Relaxed structures from a DFT study of these cases:
- Cu on Ir's site in IrAl (Pm-3m)
- Cu on Al's site in IrAl (Pm-3m)

They can include metastable forms and reference structures, such as a clean host or a free molecule. Learned potentials proposed many of the starting structures, and made any amorphous part.

A periodic cell (Al108CuIr107), relaxed in r2SCAN:
216
Lattice="8.9818 8.9818 8.9818 -8.9818 8.9818 -8.9818 -8.9818 -8.9818 8.9818" pbc="T T T"
Al -7.512 7.512 -7.512
Ir -8.982 5.987 -5.987
Ir -5.992 5.992 -5.992
Ir -5.987 8.982 -5.987
Al -10.478 4.495 -4.495
Al -7.485 4.495 -4.495
Al -4.491 4.491 -4.491
Al -7.489 7.489 -4.492
Al -4.495 7.485 -4.495
Al -4.495 10.478 -4.495
Ir -11.976 2.994 -2.994
Ir -8.982 2.994 -2.994
Ir -5.988 2.994 -2.994
Ir -2.99 2.99 -2.99
Ir -8.982 5.986 -2.992
Ir -5.988 5.988 -2.994
Ir -2.994 5.988 -2.994
Ir -5.986 8.982 -2.992
Ir -2.994 8.982 -2.994
Ir -2.994 11.976 -2.994
Al -13.474 1.493 -1.493
Al -10.477 1.497 -1.497
Al -7.486 1.497 -1.497
Al -4.49 1.493 -1.493
Al -1.47 1.47 -1.47
Al -10.48 4.491 -1.498
Al -7.484 4.491 -1.498
Al -4.487 4.487 -1.497
Al -1.493 4.49 -1.493
Al -7.485 7.485 -1.495
Al -4.491 7.484 -1.498
Al -1.497 7.486 -1.497
Al -4.491 10.48 -1.498
Al -1.497 10.477 -1.497
Al -1.493 13.474 -1.493
Ir -14.953 0 0
Ir -11.954 0 0
Ir -8.982 0 0
Ir -6.009 0 0
Ir -3.01 0 0
Cu 0 0 0
Ir -11.974 2.995 0
Ir -8.982 2.996 0
Ir -5.99 2.995 0
Ir -2.995 2.995 0
Ir 0 3.01 0
Ir -8.982 5.986 0
Ir -5.987 5.987 0
Ir -2.995 5.99 0
Ir 0 6.009 0
Ir -5.986 8.982 0
Ir -2.996 8.982 0
Ir 0 8.982 0
Ir -2.995 11.974 0
Ir 0 11.954 0
Ir 0 14.953 0
Al -13.474 -1.493 1.493
Al -10.477 -1.497 1.497
Al -7.486 -1.497 1.497
Al -4.49 -1.493 1.493
Al -1.47 -1.47 1.47
Al -13.474 1.493 1.493
Al -10.477 1.497 1.497
Al -7.486 1.497 1.497
Al -4.49 1.493 1.493
Al -1.47 1.47 1.47
Al 1.47 1.47 1.47
Al -10.48 4.491 1.498
Al -7.484 4.491 1.498
Al -4.487 4.487 1.497
Al -1.493 4.49 1.493
Al 1.493 4.49 1.493
Al -7.485 7.485 1.495
Al -4.491 7.484 1.498
Al -1.497 7.486 1.497
Al 1.497 7.486 1.497
Al -4.491 10.48 1.498
Al -1.497 10.477 1.497
Al 1.497 10.477 1.497
Al -1.493 13.474 1.493
Al 1.493 13.474 1.493
Ir -11.976 -2.994 2.994
Ir -8.982 -2.994 2.994
Ir -5.988 -2.994 2.994
Ir -2.99 -2.99 2.99
Ir -11.974 0 2.995
Ir -8.982 0 2.996
Ir -5.99 0 2.995
Ir -2.995 0 2.995
Ir 0 0 3.01
Ir -11.976 2.994 2.994
Ir -8.982 2.994 2.994
Ir -5.988 2.994 2.994
Ir -2.99 2.99 2.99
Ir 0 2.995 2.995
Ir 2.99 2.99 2.99
Ir -8.982 5.986 2.992
Ir -5.988 5.988 2.994
Ir -2.994 5.988 2.994
Ir 0 5.99 2.995
Ir 2.994 5.988 2.994
Ir -5.986 8.982 2.992
Ir -2.994 8.982 2.994
Ir 0 8.982 2.996
Ir 2.994 8.982 2.994
Ir -2.994 11.976 2.994
Ir 0 11.974 2.995
Ir 2.994 11.976 2.994
Al -10.478 -4.495 4.495
Al -7.485 -4.495 4.495
Al -4.491 -4.491 4.491
Al -10.48 -1.498 4.491
Al -7.484 -1.498 4.491
Al -4.487 -1.497 4.487
Al -1.493 -1.493 4.49
Al -10.48 1.498 4.491
Al -7.484 1.498 4.491
Al -4.487 1.497 4.487
Al -1.493 1.493 4.49
Al 1.493 1.493 4.49
Al -10.478 4.495 4.495
Al -7.485 4.495 4.495
Al -4.491 4.491 4.491
Al -1.497 4.487 4.487
Al 1.497 4.487 4.487
Al 4.491 4.491 4.491
Al -7.489 7.489 4.492
Al -4.495 7.485 4.495
Al -1.498 7.484 4.491
Al 1.498 7.484 4.491
Al 4.495 7.485 4.495
Al -4.495 10.478 4.495
Al -1.498 10.48 4.491
Al 1.498 10.48 4.491
Al 4.495 10.478 4.495
Ir -8.982 -5.987 5.987
Ir -5.992 -5.992 5.992
Ir -8.982 -2.992 5.986
Ir -5.988 -2.994 5.988
Ir -2.994 -2.994 5.988
Ir -8.982 0 5.986
Ir -5.987 0 5.987
Ir -2.995 0 5.99
Ir 0 0 6.009
Ir -8.982 2.992 5.986
Ir -5.988 2.994 5.988
Ir -2.994 2.994 5.988
Ir 0 2.995 5.99
Ir 2.994 2.994 5.988
Ir -8.982 5.987 5.987
Ir -5.992 5.992 5.992
Ir -2.994 5.988 5.988
Ir 0 5.987 5.987
Ir 2.994 5.988 5.988
Ir 5.992 5.992 5.992
Ir -5.987 8.982 5.987
Ir -2.992 8.982 5.986
Ir 0 8.982 5.986
Ir 2.992 8.982 5.986
Ir 5.987 8.982 5.987
Al -7.512 -7.512 7.512
Al -7.489 -4.492 7.489
Al -4.495 -4.495 7.485
Al -7.485 -1.495 7.485
Al -4.491 -1.498 7.484
Al -1.497 -1.497 7.486
Al -7.485 1.495 7.485
Al -4.491 1.498 7.484
Al -1.497 1.497 7.486
Al 1.497 1.497 7.486
Al -7.489 4.492 7.489
Al -4.495 4.495 7.485
Al -1.498 4.491 7.484
Al 1.498 4.491 7.484
Al 4.495 4.495 7.485
Al -7.512 7.512 7.512
Al -4.492 7.489 7.489
Al -1.495 7.485 7.485
Al 1.495 7.485 7.485
Al 4.492 7.489 7.489
Al 7.512 7.512 7.512
Ir -5.987 -5.987 8.982
Ir -5.986 -2.992 8.982
Ir -2.994 -2.994 8.982
Ir -5.986 0 8.982
Ir -2.996 0 8.982
Ir 0 0 8.982
Ir -5.986 2.992 8.982
Ir -2.994 2.994 8.982
Ir 0 2.996 8.982
Ir 2.994 2.994 8.982
Ir -5.987 5.987 8.982
Ir -2.992 5.986 8.982
Ir 0 5.986 8.982
Ir 2.992 5.986 8.982
Ir 5.987 5.987 8.982
Al -4.495 -4.495 10.478
Al -4.491 -1.498 10.48
Al -1.497 -1.497 10.477
Al -4.491 1.498 10.48
Al -1.497 1.497 10.477
Al 1.497 1.497 10.477
Al -4.495 4.495 10.478
Al -1.498 4.491 10.48
Al 1.498 4.491 10.48
Al 4.495 4.495 10.478
Ir -2.994 -2.994 11.976
Ir -2.995 0 11.974
Ir 0 0 11.954
Ir -2.994 2.994 11.976
Ir 0 2.995 11.974
Ir 2.994 2.994 11.976
Al -1.493 -1.493 13.474
Al -1.493 1.493 13.474
Al 1.493 1.493 13.474
Ir 0 0 14.953

A periodic cell (Al107CuIr108), relaxed in r2SCAN:
216
Lattice="8.9818 8.9818 8.9818 -8.9818 8.9818 -8.9818 -8.9818 -8.9818 8.9818" pbc="T T T"
Al -7.485 7.527 -7.485
Ir -5.969 8.963 -5.969
Al -10.478 4.493 -4.492
Al -7.485 4.492 -4.492
Al -4.492 4.493 -4.492
Al -7.485 7.488 -4.494
Al -4.497 7.491 -4.497
Al -4.494 10.479 -4.494
Ir -11.975 2.994 -2.994
Ir -8.982 2.994 -2.994
Ir -5.988 2.994 -2.994
Ir -2.994 2.994 -2.994
Ir -8.982 5.988 -2.994
Ir -5.988 5.988 -2.994
Ir -2.994 5.988 -2.994
Ir -5.99 8.984 -2.986
Ir -2.994 8.982 -2.994
Ir -2.994 11.976 -2.994
Al -13.476 1.497 -1.493
Al -10.48 1.497 -1.496
Al -7.485 1.497 -1.498
Al -4.49 1.497 -1.496
Al -1.493 1.497 -1.493
Al -10.481 4.49 -1.496
Al -7.485 4.491 -1.498
Al -4.489 4.49 -1.496
Al -1.491 4.485 -1.491
Al -7.485 7.486 -1.498
Al -4.492 7.486 -1.499
Al -1.496 7.483 -1.496
Al -4.492 10.479 -1.498
Al -1.498 10.479 -1.498
Al -1.496 13.475 -1.496
Ir -11.968 0.002 0.002
Ir -8.979 0 0
Ir -5.99 0 0
Ir -3.001 0.002 0.002
Ir -11.968 2.992 0.002
Ir -8.979 2.994 0
Ir -5.99 2.994 0
Ir -3.001 2.992 0.002
Ir -0.019 3.013 -0.019
Ir -8.982 5.988 0
Ir -5.988 5.988 0
Ir -2.994 5.988 0
Ir 0.002 5.995 0.002
Ir -5.988 8.982 0.002
Ir -2.994 8.982 0
Ir 0 8.984 0
Ir -2.994 11.976 0
Ir 0 11.973 0
Ir 0.002 14.962 0.002
Al -13.476 -1.493 1.497
Al -10.48 -1.496 1.497
Al -7.485 -1.498 1.497
Al -4.49 -1.496 1.497
Al -1.493 -1.493 1.497
Al -13.514 1.497 1.497
Al -10.481 1.497 1.497
Al -7.485 1.497 1.497
Al -4.489 1.497 1.497
Al -1.455 1.497 1.497
Cu 1.497 1.497 1.497
Al 1.497 4.449 1.497
Al -10.48 4.49 1.497
Al -7.485 4.492 1.497
Al -4.49 4.49 1.497
Al -1.493 4.487 1.497
Al -7.485 7.484 1.497
Al -4.49 7.484 1.497
Al -1.496 7.484 1.497
Al 1.497 7.483 1.497
Al -4.49 10.479 1.497
Al -1.498 10.479 1.497
Al 1.497 10.479 1.497
Al -1.496 13.474 1.497
Al 1.497 13.475 1.497
Ir -11.975 -2.994 2.994
Ir -8.982 -2.994 2.994
Ir -5.988 -2.994 2.994
Ir -2.994 -2.994 2.994
Ir -11.968 0.002 2.992
Ir -8.979 0 2.994
Ir -5.99 0 2.994
Ir -3.001 0.002 2.992
Ir -0.019 -0.019 3.013
Ir -11.968 2.992 2.992
Ir -8.979 2.994 2.994
Ir -5.99 2.994 2.994
Ir -3.001 2.992 2.992
Ir -0.019 3.013 3.013
Ir 3.013 3.013 3.013
Ir -8.982 5.988 2.994
Ir -5.988 5.988 2.994
Ir -2.994 5.988 2.994
Ir 0.002 5.995 2.992
Ir 2.992 5.995 2.992
Ir -5.988 8.982 2.991
Ir -2.994 8.982 2.994
Ir 0 8.984 2.994
Ir 2.994 8.984 2.994
Ir -2.994 11.976 2.994
Ir 0 11.973 2.994
Ir 2.994 11.973 2.994
Ir 0.002 14.962 2.992
Ir 2.992 14.962 2.992
Al 1.497 1.497 4.449
Al -10.478 -4.492 4.493
Al -7.485 -4.492 4.492
Al -4.492 -4.492 4.493
Al -10.481 -1.496 4.49
Al -7.485 -1.498 4.491
Al -4.489 -1.496 4.49
Al -1.491 -1.491 4.485
Al -10.48 1.497 4.49
Al -7.485 1.497 4.492
Al -4.49 1.497 4.49
Al -1.493 1.497 4.487
Al -10.481 4.49 4.49
Al -7.485 4.491 4.491
Al -4.489 4.49 4.49
Al -1.491 4.485 4.485
Al 1.497 4.487 4.487
Al 4.485 4.485 4.485
Al -7.485 7.486 4.492
Al -4.492 7.486 4.493
Al -1.496 7.483 4.49
Al 1.497 7.484 4.49
Al 4.49 7.483 4.49
Al -4.492 10.479 4.492
Al -1.498 10.479 4.491
Al 1.497 10.479 4.492
Al 4.491 10.479 4.491
Ir -8.982 -2.994 5.988
Ir -5.988 -2.994 5.988
Ir -2.994 -2.994 5.988
Ir -8.982 0 5.988
Ir -5.988 0 5.988
Ir -2.994 0 5.988
Ir 0.002 0.002 5.995
Ir -8.982 2.994 5.988
Ir -5.988 2.994 5.988
Ir -2.994 2.994 5.988
Ir 0.002 2.992 5.995
Ir 2.992 2.992 5.995
Ir -8.982 5.988 5.988
Ir -5.988 5.988 5.988
Ir -2.994 5.988 5.988
Ir 0 5.988 5.988
Ir 2.994 5.988 5.988
Ir 5.988 5.988 5.988
Ir -5.99 8.984 5.98
Ir -2.994 8.982 5.988
Ir 0 8.982 5.988
Ir 2.994 8.982 5.988
Ir 5.988 8.982 5.988
Al -7.485 -7.485 7.527
Al -7.485 -4.494 7.488
Al -4.497 -4.497 7.491
Al -7.485 -1.498 7.486
Al -4.492 -1.499 7.486
Al -1.496 -1.496 7.483
Al -7.485 1.497 7.484
Al -4.49 1.497 7.484
Al -1.496 1.497 7.484
Al 1.497 1.497 7.483
Al -7.485 4.492 7.486
Al -4.492 4.493 7.486
Al -1.496 4.49 7.483
Al 1.497 4.49 7.484
Al 4.49 4.49 7.483
Al -7.485 7.488 7.488
Al -4.497 7.491 7.491
Al -1.499 7.486 7.486
Al 1.497 7.484 7.484
Al 4.493 7.486 7.486
Al 7.491 7.491 7.491
Ir -5.969 -5.969 8.963
Ir -5.99 -2.986 8.984
Ir -2.994 -2.994 8.982
Ir -5.988 0.002 8.982
Ir -2.994 0 8.982
Ir 0 0 8.984
Ir -5.988 2.991 8.982
Ir -2.994 2.994 8.982
Ir 0 2.994 8.984
Ir 2.994 2.994 8.984
Ir -5.99 5.98 8.984
Ir -2.994 5.988 8.982
Ir 0 5.988 8.982
Ir 2.994 5.988 8.982
Ir 5.988 5.988 8.982
Ir -5.969 8.963 8.963
Ir 8.963 8.963 8.963
Al -4.494 -4.494 10.479
Al -4.492 -1.498 10.479
Al -1.498 -1.498 10.479
Al -4.49 1.497 10.479
Al -1.498 1.497 10.479
Al 1.497 1.497 10.479
Al -4.492 4.492 10.479
Al -1.498 4.491 10.479
Al 1.497 4.492 10.479
Al 4.491 4.491 10.479
Ir -2.994 -2.994 11.976
Ir -2.994 0 11.976
Ir 0 0 11.973
Ir -2.994 2.994 11.976
Ir 0 2.994 11.973
Ir 2.994 2.994 11.973
Al -1.496 -1.496 13.475
Al -1.496 1.497 13.474
Al 1.497 1.497 13.475
Ir 0.002 0.002 14.962
Ir 0.002 2.992 14.962
Ir 2.992 2.992 14.962
